Relaxed structures from a DFT study of these cases:
- WF6 adsorbed on a disordered RuO2 layer on Ru(0001), with 3.8 OH per nm² (a model of ruthenium's native oxide)
- the reaction WF6 → WF5* + F* (with further changes of bonds) on a disordered RuO2 layer on Ru(0001), with 3.8 OH per nm² (a model of ruthenium's native oxide)
- the reaction O-H* + WF6 → O-WF5* + HF on a disordered RuO2 layer on Ru(0001), with 3.8 OH per nm² (a model of ruthenium's native oxide)

They can include metastable forms and reference structures, such as a clean host or a free molecule. Learned potentials proposed many of the starting structures, and made any amorphous part.

A slab (F6H6O35Ru91W, net moment 1 μB), relaxed in r2SCAN+rVV10 with the first 25 atoms held:
139
Lattice="13.485 0 0 -6.7425 11.6784 0 0 0 27.5" pbc="T T F"
Ru 1.348 0.779 6
Ru 4.045 0.779 6
Ru 6.742 0.779 6
Ru 9.44 0.779 6
Ru 12.136 0.779 6
Ru 0 3.114 6
Ru 2.697 3.114 6
Ru 5.394 3.114 6
Ru 8.091 3.114 6
Ru 10.788 3.114 6
Ru -1.348 5.45 6
Ru 1.348 5.45 6
Ru 4.045 5.45 6
Ru 6.742 5.45 6
Ru 9.44 5.45 6
Ru -2.697 7.786 6
Ru 0 7.786 6
Ru 2.697 7.786 6
Ru 5.394 7.786 6
Ru 8.091 7.786 6
Ru -4.045 10.121 6
Ru -1.348 10.121 6
Ru 1.348 10.121 6
Ru 4.045 10.121 6
Ru 6.742 10.121 6
Ru 0.003 1.542 8.047
Ru 5.387 1.56 8.026
Ru 1.346 3.895 8.021
Ru 4.042 3.902 8.047
Ru 9.432 3.884 8.012
Ru -2.678 6.233 8.031
Ru -0.018 6.247 8.03
Ru 2.736 6.237 8.048
Ru -4.037 8.537 8.02
Ru 1.356 8.573 8.031
Ru 6.743 8.559 8.016
Ru -5.366 10.912 8.031
Ru 2.679 1.562 8.073
Ru 8.1 1.552 8.068
Ru 10.782 1.551 8.067
Ru -1.356 3.898 8.054
Ru 6.748 3.88 8.063
Ru 5.411 6.205 8.072
Ru 8.074 6.241 8.055
Ru -1.346 8.582 8.081
Ru 4.073 8.589 8.063
Ru -2.695 10.889 8.051
Ru -0.02 10.884 8.075
Ru 2.706 10.892 8.101
Ru 5.386 10.92 8.06
Ru 9.443 5.433 10.034
Ru 1.352 5.52 10.015
Ru 6.7 0.758 10.114
Ru 4.056 0.866 10.121
Ru 5.389 3.078 10.116
Ru 8.106 3.067 10.115
Ru 10.747 3.104 10.054
Ru -0.021 3.192 10.062
Ru 2.623 3.16 10.141
Ru 6.782 5.366 10.149
Ru 5.428 7.688 10.138
Ru -2.68 7.783 10.134
Ru 0.011 7.798 10.114
Ru 2.786 7.785 10.103
Ru 8.179 7.801 10.127
Ru -4.043 10.091 10.083
Ru 6.802 10.255 10.056
Ru 1.298 0.827 10.175
Ru 12.167 0.825 10.187
Ru 9.436 0.861 10.192
Ru -1.288 5.428 10.16
Ru 4.108 5.444 10.157
Ru 1.25 10.032 10.157
Ru 4.238 10.042 10.259
Ru -1.335 10.101 10.254
O 2.637 10.789 11.344
O -0.538 4.231 11.757
O 4.025 1.207 12.029
O 8.925 2.283 11.961
O 9.532 5.196 11.952
O 1.269 6.026 11.982
O 5.693 7.341 12.029
O 6.712 0.61 12.053
O 1.122 1.014 12.149
O 2.27 3.403 12.118
O 8.464 7.766 12.118
O 3.056 7.886 12.075
O -2.402 10.229 12.061
O 11.799 1.135 12.208
Ru 6.755 8.919 12.229
O 4.972 9.9 12.218
Ru -4.048 11.505 12.195
O 6.942 4.807 12.306
Ru 4.141 3.192 12.364
O 4.211 5.212 12.41
Ru 6.364 11.339 12.358
Ru 6.908 2.524 12.474
Ru -0.149 7.463 12.624
Ru 1.826 9.322 12.641
Ru -2.131 5.589 12.677
Ru -2.909 8.282 12.669
O -5.531 10.302 12.83
Ru -0.529 10.511 12.853
Ru 0.898 4.514 13.149
Ru 8.285 5.966 13.24
O 11.048 3.791 13.33
Ru 2.727 6.381 13.258
Ru 5.826 5.972 13.491
O -1.227 8.717 13.541
O 5.365 2.697 13.59
O -0.489 5.841 13.74
O -3.327 6.704 13.738
Ru 12.071 2.151 13.81
Ru 9.369 2.903 13.786
O 1.388 7.78 13.8
O 1.071 10.549 13.834
O 0.15 3.016 14.069
H 5.169 0.821 14.189
H 7.854 0.874 14.19
F 2.775 0.279 14.304
O 12.878 0.334 14.346
O 7.716 1.84 14.253
O 8.513 4.416 14.347
O 7.129 7.121 14.287
O 4.311 6.954 14.427
O -1.505 11.554 14.431
O 2.319 4.853 14.595
F -3.503 9.616 14.611
H 0.26 0.432 14.771
O 10.58 2.024 14.9
H 6.464 4.173 15.031
O 5.741 4.821 14.995
H 4.266 6.602 15.328
H 1.909 5.161 15.415
W -2.909 11.035 15.778
F -1.609 9.749 16.018
F 4.039 1.169 16.11
F -4.674 10.887 16.324
F -2.681 11.024 17.614

A slab (F6H6O35Ru91W, net moment 0.1 μB), relaxed in r2SCAN+rVV10 with the first 25 atoms held:
139
Lattice="13.485 0 0 -6.7425 11.6784 0 0 0 27.5" pbc="T T F"
Ru 1.348 0.779 6
Ru 4.045 0.779 6
Ru 6.742 0.779 6
Ru 9.44 0.779 6
Ru 12.136 0.779 6
Ru 0 3.114 6
Ru 2.697 3.114 6
Ru 5.394 3.114 6
Ru 8.091 3.114 6
Ru 10.788 3.114 6
Ru -1.348 5.45 6
Ru 1.348 5.45 6
Ru 4.045 5.45 6
Ru 6.742 5.45 6
Ru 9.44 5.45 6
Ru -2.697 7.786 6
Ru 0 7.786 6
Ru 2.697 7.786 6
Ru 5.394 7.786 6
Ru 8.091 7.786 6
Ru -4.045 10.121 6
Ru -1.348 10.121 6
Ru 1.348 10.121 6
Ru 4.045 10.121 6
Ru 6.742 10.121 6
Ru 5.387 1.562 8.026
Ru 1.342 3.897 8.023
Ru 4.035 3.902 8.042
Ru 9.43 3.884 8.015
Ru -2.68 6.229 8.028
Ru -0.017 6.244 8.03
Ru 2.731 6.235 8.05
Ru 1.353 8.568 8.032
Ru 6.746 8.556 8.023
Ru -5.369 10.917 8.029
Ru -2.704 10.887 8.038
Ru 0.009 1.531 8.069
Ru 8.096 1.549 8.066
Ru 10.775 1.548 8.066
Ru 2.662 1.561 8.069
Ru -1.359 3.894 8.054
Ru 6.746 3.886 8.06
Ru 5.41 6.21 8.082
Ru 8.072 6.242 8.061
Ru -4.043 8.539 8.053
Ru -1.352 8.565 8.058
Ru 4.075 8.588 8.067
Ru -0.004 10.893 8.059
Ru 2.71 10.889 8.099
Ru 5.387 10.915 8.059
Ru 9.434 5.423 10.038
Ru 1.347 5.527 10.022
Ru 6.823 10.261 10.034
Ru 6.681 0.753 10.109
Ru 4.035 0.874 10.098
Ru 5.394 3.09 10.103
Ru 8.092 3.06 10.118
Ru 10.738 3.096 10.053
Ru -0.028 3.189 10.067
Ru 2.604 3.165 10.132
Ru -2.683 7.727 10.125
Ru -0.006 7.799 10.112
Ru 2.774 7.792 10.094
Ru 1.25 10.029 10.144
Ru -3.981 10.052 10.109
Ru 12.153 0.818 10.163
Ru 9.429 0.855 10.2
Ru -1.298 5.429 10.161
Ru 6.772 5.364 10.152
Ru 4.102 5.459 10.165
Ru 5.432 7.703 10.159
Ru 8.162 7.78 10.159
Ru -1.301 10.129 10.155
Ru 1.287 0.838 10.282
Ru 4.25 10.062 10.265
O 2.602 10.77 11.383
O -0.577 4.246 11.76
O -2.763 9.909 11.833
O 8.878 2.191 11.947
O 9.472 5.056 11.941
O 6.566 0.567 12.031
O 4.005 1.332 11.969
O 1.198 6.089 11.985
O 2.262 3.505 12.1
O 5.705 7.393 12.089
O 2.984 7.97 12.062
O 11.912 1.178 12.19
O 8.367 7.624 12.186
Ru 6.795 8.947 12.242
O 5.08 10.022 12.172
O 1.295 1.101 12.284
Ru 4.127 3.278 12.331
O 6.887 4.823 12.314
Ru 6.536 11.421 12.307
Ru -3.911 11.541 12.312
O 4.195 5.298 12.408
Ru 6.858 2.456 12.474
Ru -0.276 7.506 12.65
Ru -2.163 5.469 12.672
Ru -3.084 8.074 12.69
Ru 1.686 9.379 12.66
O -5.387 10.351 12.778
Ru -0.824 10.444 12.782
Ru 0.863 4.558 13.141
Ru 2.665 6.461 13.246
Ru 8.287 5.822 13.29
O 11.012 3.692 13.37
Ru 5.769 5.986 13.519
O 5.319 2.706 13.582
O -1.46 8.682 13.56
O -0.557 5.843 13.736
Ru 9.33 2.763 13.798
O -3.375 6.483 13.783
O 1.292 7.826 13.802
O 0.742 10.551 13.79
Ru 12.073 2.09 13.859
O -2.437 11.279 13.851
O 0.119 3.027 14.046
H 4.566 0.49 14.138
H 7.759 0.733 14.118
O 7.668 1.705 14.219
O 12.779 0.223 14.291
O 4.268 7.059 14.336
F 6.52 9.08 14.346
O 8.467 4.246 14.355
O 2.293 4.912 14.577
F -4.501 8.837 14.612
O 7.241 6.773 14.713
H 5.44 3.919 14.766
O 10.556 1.899 14.918
H 13.431 0.04 14.983
O 5.666 4.833 15.021
H 4.268 7.025 15.303
H 1.901 5.214 15.408
W 7.623 8.262 15.865
F 9.073 7.165 16.243
F 7.64 10.105 16.208
F 5.832 7.974 16.336
F 7.693 8.239 17.723

A slab (F6H6O35Ru91W, net moment 3.7 μB), relaxed in r2SCAN+rVV10 with the first 25 atoms held:
139
Lattice="13.485 0 0 -6.7425 11.6784 0 0 0 27.5" pbc="T T F"
Ru 1.348 0.779 6
Ru 4.045 0.779 6
Ru 6.742 0.779 6
Ru 9.44 0.779 6
Ru 12.136 0.779 6
Ru 0 3.114 6
Ru 2.697 3.114 6
Ru 5.394 3.114 6
Ru 8.091 3.114 6
Ru 10.788 3.114 6
Ru -1.348 5.45 6
Ru 1.348 5.45 6
Ru 4.045 5.45 6
Ru 6.742 5.45 6
Ru 9.44 5.45 6
Ru -2.697 7.786 6
Ru 0 7.786 6
Ru 2.697 7.786 6
Ru 5.394 7.786 6
Ru 8.091 7.786 6
Ru -4.045 10.121 6
Ru -1.348 10.121 6
Ru 1.348 10.121 6
Ru 4.045 10.121 6
Ru 6.742 10.121 6
Ru 5.386 1.56 8.03
Ru 1.337 3.899 8.026
Ru 4.035 3.902 8.04
Ru 9.433 3.879 8.013
Ru -2.68 6.225 8.022
Ru -0.018 6.244 8.033
Ru -4.043 8.545 8.04
Ru -1.347 8.569 8.048
Ru 1.354 8.569 8.038
Ru 6.744 8.559 8.016
Ru -5.374 10.916 8.037
Ru -2.701 10.89 8.038
Ru 0.004 1.539 8.067
Ru 8.098 1.547 8.066
Ru 10.783 1.544 8.074
Ru 2.668 1.566 8.073
Ru -1.36 3.895 8.058
Ru 6.745 3.881 8.061
Ru 2.731 6.237 8.053
Ru 5.411 6.208 8.074
Ru 8.074 6.237 8.054
Ru 4.072 8.591 8.067
Ru 0.001 10.893 8.063
Ru 2.713 10.888 8.103
Ru 5.393 10.914 8.069
Ru 9.439 5.419 10.034
Ru 1.346 5.529 10.028
Ru 6.683 0.755 10.113
Ru 4.034 0.871 10.103
Ru 5.382 3.089 10.105
Ru 8.096 3.058 10.114
Ru 10.742 3.092 10.059
Ru -0.032 3.188 10.075
Ru 2.603 3.171 10.136
Ru 6.775 5.358 10.147
Ru -2.689 7.737 10.086
Ru 5.43 7.696 10.143
Ru -0.016 7.798 10.111
Ru 2.776 7.794 10.1
Ru 8.166 7.78 10.126
Ru -3.99 10.064 10.102
Ru 6.827 10.253 10.063
Ru 1.31 0.831 10.212
Ru 12.167 0.81 10.185
Ru 9.432 0.85 10.201
Ru -1.301 5.441 10.169
Ru 4.103 5.455 10.159
Ru 1.249 10.024 10.161
Ru -1.303 10.13 10.153
Ru 4.259 10.051 10.286
O 2.611 10.774 11.387
O -0.586 4.284 11.768
O -2.735 9.884 11.819
O 9.508 5.117 11.95
O 6.574 0.579 12.035
O 3.984 1.315 11.978
O 8.877 2.19 11.952
O 1.198 6.101 11.994
O 5.702 7.384 12.042
O 2.239 3.477 12.103
O 8.457 7.652 12.122
O 2.988 7.975 12.067
O 1.289 1.015 12.245
O 11.891 1.104 12.209
Ru 6.824 8.923 12.24
O 5.084 9.951 12.228
Ru 4.111 3.277 12.342
O 6.889 4.79 12.288
Ru -3.92 11.511 12.345
O 4.16 5.294 12.395
Ru 6.52 11.354 12.382
Ru 6.852 2.48 12.455
Ru -2.997 8.038 12.628
Ru -2.146 5.511 12.708
Ru -0.268 7.507 12.671
Ru 1.698 9.395 12.698
Ru -0.825 10.443 12.772
O -5.4 10.259 12.906
Ru 0.866 4.566 13.15
Ru 2.673 6.462 13.247
O 11 3.677 13.295
Ru 8.255 5.864 13.254
Ru 5.796 5.982 13.483
O 5.331 2.75 13.554
O -1.434 8.707 13.584
Ru 12.081 2.103 13.814
Ru 9.32 2.79 13.775
O -0.538 5.846 13.78
O -3.388 6.543 13.817
O 1.297 7.834 13.82
O 0.72 10.576 13.802
O -2.45 11.258 13.856
O 0.116 3.045 14.046
H 4.541 0.472 14.144
H 7.724 0.792 14.142
O 7.641 1.764 14.228
O 8.444 4.294 14.343
O 7.141 7.047 14.317
O 12.96 0.335 14.373
O 4.293 6.996 14.399
O 2.288 4.918 14.587
F 3.218 9.838 14.632
O 10.561 1.932 14.885
H 5.627 11.478 14.921
H 6.394 4.175 15.022
O 5.669 4.821 14.982
H 4.241 6.671 15.31
H 1.874 5.23 15.404
F 2.121 11.662 16.169
F 1.316 9.189 16.389
W 2.935 10.046 16.478
F 4.606 10.869 16.508
F 3.729 8.406 16.781
F 2.794 10.313 18.29

A slab (F6H6O35Ru91W, net moment 3.1 μB), relaxed in r2SCAN+rVV10 with the first 25 atoms held:
139
Lattice="13.485 0 0 -6.7425 11.6784 0 0 0 27.5" pbc="T T F"
Ru 1.348 0.779 6
Ru 4.045 0.779 6
Ru 6.742 0.779 6
Ru 9.44 0.779 6
Ru 12.136 0.779 6
Ru 0 3.114 6
Ru 2.697 3.114 6
Ru 5.394 3.114 6
Ru 8.091 3.114 6
Ru 10.788 3.114 6
Ru -1.348 5.45 6
Ru 1.348 5.45 6
Ru 4.045 5.45 6
Ru 6.742 5.45 6
Ru 9.44 5.45 6
Ru -2.697 7.786 6
Ru 0 7.786 6
Ru 2.697 7.786 6
Ru 5.394 7.786 6
Ru 8.091 7.786 6
Ru -4.045 10.121 6
Ru -1.348 10.121 6
Ru 1.348 10.121 6
Ru 4.045 10.121 6
Ru 6.742 10.121 6
Ru 5.386 1.561 8.03
Ru 1.339 3.899 8.026
Ru 4.035 3.901 8.041
Ru 9.433 3.879 8.012
Ru -2.68 6.225 8.023
Ru -0.018 6.245 8.035
Ru -4.043 8.544 8.041
Ru 1.354 8.567 8.036
Ru 6.743 8.558 8.016
Ru -5.372 10.917 8.036
Ru -2.701 10.889 8.038
Ru 0.006 1.535 8.07
Ru 8.098 1.548 8.066
Ru 10.782 1.545 8.073
Ru 2.664 1.564 8.076
Ru -1.36 3.895 8.058
Ru 6.745 3.882 8.061
Ru 2.73 6.236 8.054
Ru 5.41 6.207 8.073
Ru 8.074 6.238 8.054
Ru -1.346 8.57 8.051
Ru 4.071 8.59 8.065
Ru 0 10.893 8.059
Ru 2.713 10.888 8.102
Ru 5.393 10.914 8.067
Ru 9.438 5.419 10.033
Ru 1.345 5.528 10.03
Ru 6.683 0.754 10.112
Ru 4.034 0.872 10.102
Ru 5.385 3.09 10.107
Ru 8.093 3.06 10.115
Ru 10.741 3.093 10.058
Ru -0.031 3.19 10.075
Ru 2.602 3.169 10.14
Ru 6.774 5.361 10.146
Ru -2.688 7.737 10.09
Ru 5.43 7.697 10.14
Ru -0.015 7.798 10.114
Ru 2.776 7.794 10.099
Ru 8.165 7.784 10.126
Ru 1.251 10.028 10.149
Ru -3.989 10.065 10.103
Ru 6.828 10.249 10.058
Ru 1.304 0.83 10.238
Ru 12.162 0.811 10.183
Ru 9.433 0.852 10.2
Ru -1.301 5.439 10.168
Ru 4.102 5.454 10.16
Ru -1.3 10.129 10.156
Ru 4.258 10.052 10.28
O 2.612 10.77 11.383
O -0.578 4.274 11.765
O -2.715 9.894 11.815
O 6.579 0.569 12.036
O 3.989 1.313 11.978
O 8.888 2.184 11.952
O 9.502 5.124 11.951
O 1.191 6.1 11.998
O 5.695 7.398 12.041
O 2.237 3.482 12.102
O 8.459 7.665 12.122
O 2.994 7.968 12.07
O 11.892 1.102 12.205
Ru 6.824 8.93 12.248
O 5.087 9.965 12.222
O 1.3 1.028 12.27
Ru 4.106 3.275 12.345
O 6.883 4.812 12.275
Ru -3.914 11.509 12.345
O 4.154 5.295 12.403
Ru 6.53 11.363 12.368
Ru 6.864 2.464 12.451
Ru -2.995 8.051 12.63
Ru -2.153 5.514 12.711
Ru -0.27 7.507 12.675
Ru 1.7 9.384 12.672
Ru -0.8 10.442 12.788
O -5.395 10.263 12.918
Ru 0.859 4.565 13.156
Ru 8.247 5.879 13.248
O 10.996 3.686 13.291
Ru 2.666 6.463 13.254
O 5.353 2.755 13.539
Ru 5.789 5.994 13.478
O -1.431 8.71 13.591
Ru 12.06 2.099 13.818
Ru 9.322 2.798 13.774
O -0.542 5.843 13.785
O -3.391 6.55 13.815
O 1.304 7.841 13.821
O 0.767 10.566 13.799
O -2.445 11.253 13.855
O 0.113 3.029 14.034
H 4.549 0.464 14.149
H 7.751 0.779 14.136
O 7.656 1.75 14.229
O 8.431 4.301 14.325
O 7.135 7.064 14.31
O 12.852 0.274 14.355
O 4.281 6.991 14.419
O 2.23 4.973 14.639
F 2.861 2.177 14.731
H 0.158 0.333 14.911
O 10.556 1.96 14.9
H 6.4 4.185 15.009
O 5.673 4.828 14.976
H 4.225 6.61 15.307
H 1.757 5.34 15.399
F 1.641 0.543 16.246
F 4.264 0.931 16.48
W 2.763 1.995 16.573
F 1.281 3.086 16.67
F 3.808 3.469 16.865
F 2.643 1.63 18.369

A slab (F6H6O35Ru91W, net moment 3.9 μB), relaxed in r2SCAN+rVV10 with the first 25 atoms held:
139
Lattice="13.485 0 0 -6.7425 11.6784 0 0 0 27.5" pbc="T T F"
Ru 1.348 0.779 6
Ru 4.045 0.779 6
Ru 6.742 0.779 6
Ru 9.44 0.779 6
Ru 12.136 0.779 6
Ru 0 3.114 6
Ru 2.697 3.114 6
Ru 5.394 3.114 6
Ru 8.091 3.114 6
Ru 10.788 3.114 6
Ru -1.348 5.45 6
Ru 1.348 5.45 6
Ru 4.045 5.45 6
Ru 6.742 5.45 6
Ru 9.44 5.45 6
Ru -2.697 7.786 6
Ru 0 7.786 6
Ru 2.697 7.786 6
Ru 5.394 7.786 6
Ru 8.091 7.786 6
Ru -4.045 10.121 6
Ru -1.348 10.121 6
Ru 1.348 10.121 6
Ru 4.045 10.121 6
Ru 6.742 10.121 6
Ru 5.387 1.56 8.03
Ru 1.336 3.899 8.025
Ru 4.037 3.901 8.038
Ru 9.433 3.879 8.013
Ru -2.681 6.225 8.022
Ru -0.019 6.245 8.034
Ru 2.729 6.235 8.05
Ru -4.044 8.545 8.041
Ru 1.353 8.568 8.035
Ru 6.743 8.558 8.018
Ru -5.375 10.916 8.038
Ru -2.701 10.889 8.039
Ru 0.004 1.54 8.068
Ru 8.098 1.548 8.067
Ru 10.783 1.544 8.072
Ru 2.669 1.565 8.071
Ru -1.359 3.895 8.058
Ru 6.745 3.881 8.063
Ru 5.412 6.209 8.075
Ru 8.074 6.237 8.055
Ru -1.346 8.57 8.05
Ru 4.075 8.589 8.067
Ru -0.002 10.893 8.06
Ru 2.713 10.887 8.102
Ru 5.393 10.914 8.071
Ru 9.439 5.419 10.035
Ru 1.343 5.527 10.026
Ru 6.684 0.753 10.114
Ru 4.035 0.87 10.104
Ru 5.384 3.087 10.108
Ru 8.096 3.059 10.116
Ru 10.741 3.091 10.057
Ru -0.033 3.187 10.077
Ru 2.604 3.168 10.13
Ru 6.775 5.359 10.149
Ru -2.689 7.737 10.087
Ru -0.015 7.797 10.112
Ru 2.774 7.794 10.094
Ru 8.165 7.779 10.13
Ru 1.249 10.028 10.147
Ru -3.994 10.065 10.105
Ru 6.825 10.252 10.064
Ru 1.312 0.829 10.206
Ru 9.435 0.848 10.2
Ru 12.17 0.811 10.185
Ru -1.301 5.441 10.171
Ru 4.102 5.455 10.157
Ru 5.428 7.69 10.154
Ru -1.302 10.127 10.16
Ru 4.256 10.05 10.283
O 2.608 10.768 11.384
O -0.604 4.28 11.773
O -2.726 9.889 11.817
O 6.572 0.566 12.038
O 3.989 1.316 11.98
O 8.891 2.192 11.952
O 9.508 5.112 11.951
O 1.191 6.085 11.99
O 2.233 3.467 12.089
O 5.704 7.377 12.063
O 8.446 7.655 12.132
O 2.983 7.973 12.061
O 1.29 1.009 12.243
O 11.888 1.116 12.21
Ru 6.82 8.931 12.245
O 5.074 9.955 12.229
Ru 4.102 3.275 12.339
O 6.879 4.806 12.286
O 4.159 5.297 12.376
Ru 6.512 11.362 12.383
Ru -3.916 11.512 12.353
Ru 6.869 2.457 12.45
Ru -2.995 8.04 12.627
Ru -2.151 5.507 12.711
Ru -0.272 7.49 12.673
Ru 1.685 9.374 12.668
Ru -0.807 10.448 12.794
O -5.406 10.265 12.898
Ru 0.868 4.55 13.145
Ru 2.679 6.448 13.23
O 11.001 3.686 13.331
Ru 8.252 5.858 13.258
Ru 5.784 6.019 13.483
O 5.339 2.736 13.559
O -1.429 8.702 13.581
Ru 12.07 2.098 13.827
Ru 9.318 2.788 13.786
O -0.537 5.835 13.777
O -3.392 6.545 13.814
O 1.306 7.825 13.807
O 0.762 10.56 13.799
O -2.468 11.241 13.861
O 0.12 3.021 14.033
H 7.752 0.759 14.125
H 4.503 0.438 14.212
O 7.659 1.731 14.213
O 8.449 4.286 14.332
O 12.912 0.304 14.383
O 4.275 7.048 14.356
O 7.159 7.004 14.355
O 2.382 4.833 14.481
H 5.647 3.838 14.729
O 10.546 1.908 14.891
H 5.532 11.438 14.863
O 5.714 4.764 15.05
H 4.16 6.748 15.283
H 2.198 5.038 15.41
F 4.415 3.265 16.474
F 3.819 5.724 16.6
F 6.077 6.421 16.77
F 6.768 3.501 16.877
W 5.404 4.729 17.142
F 4.252 4.414 18.551
F 6.478 5.041 18.626

A slab (F6H6O35Ru91W, net moment 1.8 μB), relaxed in r2SCAN+rVV10 with the first 25 atoms held:
139
Lattice="13.485 0 0 -6.7425 11.6784 0 0 0 27.5" pbc="T T F"
Ru 1.348 0.779 6
Ru 4.045 0.779 6
Ru 6.742 0.779 6
Ru 9.44 0.779 6
Ru 12.136 0.779 6
Ru 0 3.114 6
Ru 2.697 3.114 6
Ru 5.394 3.114 6
Ru 8.091 3.114 6
Ru 10.788 3.114 6
Ru -1.348 5.45 6
Ru 1.348 5.45 6
Ru 4.045 5.45 6
Ru 6.742 5.45 6
Ru 9.44 5.45 6
Ru -2.697 7.786 6
Ru 0 7.786 6
Ru 2.697 7.786 6
Ru 5.394 7.786 6
Ru 8.091 7.786 6
Ru -4.045 10.121 6
Ru -1.348 10.121 6
Ru 1.348 10.121 6
Ru 4.045 10.121 6
Ru 6.742 10.121 6
Ru 0.005 1.542 8.048
Ru 5.387 1.561 8.026
Ru 1.346 3.895 8.022
Ru 4.042 3.902 8.048
Ru 9.432 3.886 8.011
Ru -2.678 6.233 8.03
Ru -0.017 6.247 8.029
Ru 2.736 6.238 8.048
Ru -4.036 8.537 8.021
Ru 1.357 8.574 8.031
Ru 6.745 8.558 8.014
Ru -5.369 10.912 8.032
Ru 2.678 1.562 8.074
Ru 8.1 1.551 8.067
Ru 10.782 1.552 8.065
Ru -1.355 3.898 8.054
Ru 6.747 3.881 8.062
Ru 5.411 6.207 8.073
Ru 8.075 6.241 8.055
Ru -1.346 8.582 8.081
Ru 4.074 8.589 8.065
Ru -2.696 10.889 8.051
Ru -0.021 10.884 8.074
Ru 2.706 10.892 8.101
Ru 5.384 10.921 8.059
Ru 9.444 5.433 10.035
Ru 1.353 5.52 10.015
Ru 6.7 0.757 10.111
Ru 4.054 0.866 10.122
Ru 5.391 3.078 10.117
Ru 8.102 3.065 10.112
Ru 10.747 3.106 10.053
Ru -0.021 3.191 10.062
Ru 2.624 3.16 10.141
Ru 6.783 5.368 10.149
Ru 5.432 7.69 10.141
Ru -2.678 7.781 10.136
Ru 0.014 7.798 10.115
Ru 2.787 7.785 10.106
Ru 8.181 7.801 10.128
Ru -4.047 10.096 10.082
Ru 6.793 10.259 10.055
Ru 1.302 0.822 10.184
Ru 12.166 0.825 10.181
Ru 9.437 0.863 10.19
Ru -1.288 5.429 10.161
Ru 4.108 5.445 10.157
Ru 1.247 10.034 10.156
Ru 4.238 10.043 10.26
Ru -1.339 10.1 10.254
O 2.637 10.79 11.342
O -0.545 4.23 11.755
O 4.028 1.21 12.032
O 8.931 2.282 11.958
O 9.534 5.19 11.953
O 1.276 6.015 11.983
O 5.696 7.347 12.034
O 6.714 0.614 12.05
O 2.273 3.402 12.116
O 8.464 7.767 12.12
O 3.063 7.878 12.078
O -2.395 10.233 12.062
O 1.132 1.022 12.16
O 11.804 1.15 12.199
Ru 6.758 8.927 12.225
O 4.976 9.911 12.223
Ru -4.042 11.508 12.207
O 6.945 4.815 12.305
Ru 4.144 3.193 12.365
O 4.215 5.212 12.411
Ru 6.376 11.354 12.361
Ru 6.913 2.529 12.473
Ru -0.142 7.454 12.617
Ru 1.83 9.312 12.632
Ru -2.13 5.584 12.674
Ru -2.902 8.284 12.67
O -5.529 10.306 12.827
Ru -0.519 10.512 12.847
Ru 0.893 4.504 13.149
Ru 8.29 5.967 13.24
O 11.051 3.792 13.35
Ru 2.732 6.375 13.261
Ru 5.83 5.976 13.494
O -1.214 8.713 13.529
O 5.37 2.705 13.589
O -0.488 5.838 13.738
O -3.322 6.704 13.734
Ru 12.059 2.14 13.815
Ru 9.364 2.903 13.784
O 1.392 7.774 13.797
O 1.086 10.548 13.823
O 0.133 3.008 14.052
H 5.192 0.798 14.2
H 7.852 0.872 14.176
O 7.712 1.837 14.249
F 2.804 0.251 14.311
O 7.133 7.118 14.294
O 12.843 0.324 14.362
O 8.508 4.413 14.354
O 4.313 6.949 14.44
O -1.477 11.53 14.435
O 2.317 4.842 14.593
F -3.478 9.592 14.577
O 10.555 2.003 14.904
H 5.454 11.482 14.854
H 6.473 4.184 15.04
O 5.741 4.82 14.996
H 4.269 6.568 15.33
H 1.909 5.145 15.416
W -2.9 11.007 15.776
F -1.609 9.711 16.013
F 4.057 1.14 16.108
F -4.645 10.793 16.328
F -2.653 11.011 17.612
